Relaxed structures: I41/amd TiO2(101) on P-3m1 SnSe2(0001)

4 cells of TiO2(101) on 6 of SnSe2(0001), with [010] along [11-20]; the film is strained by +1.3% and −2.7% in the plane and +1.0% along its normal. The learned potential PET-MAD placed the film on the substrate, for up to three pairs of terminations. DFT then relaxed up to 6 Å on each side of the interface, with the rest of the substrate held and the rest of the film rigid, and the same atoms of each slab alone.

The strained slab of I41/amd TiO2(101) alone (96 O and 48 Ti atoms), relaxed in r2SCAN+rVV10:
144
Lattice="3.8345 0 0 0 19.9247 0 0 0 33.6" pbc="T T F"
O 1.844 0.19 6.799
O 3.761 5.171 6.799
O 1.844 10.153 6.799
O 3.761 15.134 6.799
O 1.844 3.103 7.441
O 3.761 8.084 7.441
O 1.844 13.066 7.441
O 3.761 18.047 7.441
Ti 3.761 3.567 7.63
Ti 1.844 8.549 7.63
Ti 3.761 13.53 7.63
Ti 1.844 18.511 7.63
O 3.761 1.651 8.229
O 1.844 6.632 8.229
O 3.761 11.614 8.229
O 1.844 16.595 8.229
Ti 1.845 1.333 8.26
Ti 3.762 6.314 8.26
Ti 1.845 11.295 8.26
Ti 3.762 16.276 8.26
O 3.761 4.452 9.169
O 1.844 9.433 9.169
O 3.761 14.415 9.169
O 1.844 19.396 9.169
O 1.846 1.724 10.28
O 3.763 6.705 10.28
O 1.846 11.687 10.28
O 3.763 16.668 10.28
Ti 3.765 4.954 11.057
Ti 1.848 9.935 11.057
Ti 3.765 14.916 11.057
Ti 1.848 19.897 11.057
O 1.845 4.592 11.172
O 3.762 9.573 11.172
O 1.845 14.554 11.172
O 3.762 19.536 11.172
O 3.763 3.117 11.824
O 1.846 8.098 11.824
O 3.763 13.079 11.824
O 1.846 18.06 11.824
Ti 1.845 2.806 11.942
Ti 3.762 7.788 11.942
Ti 1.845 12.769 11.942
Ti 3.762 17.75 11.942
O 1.845 0.969 12.648
O 3.762 5.951 12.648
O 1.845 10.932 12.648
O 3.762 15.913 12.648
O 1.848 3.134 13.843
O 3.766 8.116 13.843
O 1.848 13.097 13.843
O 3.766 18.078 13.843
Ti 1.854 1.297 14.545
Ti 3.771 6.278 14.545
Ti 1.854 11.259 14.545
Ti 3.771 16.24 14.545
O 3.763 0.968 14.69
O 1.845 5.949 14.69
O 3.763 10.93 14.69
O 1.845 15.911 14.69
O 3.764 4.496 15.352
O 1.847 9.477 15.352
O 3.764 14.458 15.352
O 1.847 19.439 15.352
Ti 1.845 4.167 15.493
Ti 3.762 9.149 15.493
Ti 1.845 14.13 15.493
Ti 3.762 19.111 15.493
O 1.845 2.33 16.2
O 3.762 7.312 16.2
O 1.845 12.293 16.2
O 3.762 17.274 16.2
O 1.848 4.495 17.395
O 3.766 9.476 17.395
O 1.848 14.458 17.395
O 3.766 19.439 17.395
Ti 1.854 2.658 18.097
Ti 3.771 7.639 18.097
Ti 1.854 12.62 18.097
Ti 3.771 17.601 18.097
O 3.763 2.329 18.242
O 1.845 7.31 18.242
O 3.763 12.291 18.242
O 1.845 17.272 18.242
O 1.847 0.876 18.904
O 3.764 5.857 18.904
O 1.847 10.838 18.904
O 3.764 15.819 18.904
Ti 3.762 0.547 19.045
Ti 1.845 5.528 19.045
Ti 3.762 10.509 19.045
Ti 1.845 15.491 19.045
O 1.845 3.691 19.751
O 3.762 8.672 19.751
O 1.845 13.654 19.751
O 3.762 18.635 19.751
O 3.766 0.875 20.946
O 1.848 5.856 20.946
O 3.766 10.837 20.946
O 1.848 15.819 20.946
Ti 1.854 4.019 21.648
Ti 3.771 9 21.648
Ti 1.854 13.981 21.648
Ti 3.771 18.962 21.648
O 3.763 3.69 21.793
O 1.845 8.671 21.793
O 3.763 13.652 21.793
O 1.845 18.633 21.793
O 1.846 2.224 22.418
O 3.764 7.205 22.418
O 1.846 12.187 22.418
O 3.764 17.168 22.418
Ti 3.768 1.869 22.538
Ti 1.851 6.85 22.538
Ti 3.768 11.831 22.538
Ti 1.851 16.812 22.538
O 3.761 0.109 23.311
O 1.844 5.09 23.311
O 3.761 10.071 23.311
O 1.844 15.053 23.311
O 3.763 2.36 24.425
O 1.845 7.341 24.425
O 3.763 12.322 24.425
O 1.845 17.303 24.425
Ti 3.762 0.5 25.335
Ti 1.845 5.481 25.335
Ti 3.762 10.462 25.335
Ti 1.845 15.443 25.335
O 1.845 0.176 25.357
O 3.762 5.157 25.357
O 1.845 10.139 25.357
O 3.762 15.12 25.357
Ti 3.762 3.251 25.959
Ti 1.845 8.232 25.959
Ti 3.762 13.213 25.959
Ti 1.845 18.194 25.959
O 1.846 3.707 26.162
O 3.763 8.688 26.162
O 1.846 13.669 26.162
O 3.763 18.65 26.162
O 3.762 1.636 26.792
O 1.845 6.617 26.792
O 3.762 11.598 26.792
O 1.845 16.579 26.792
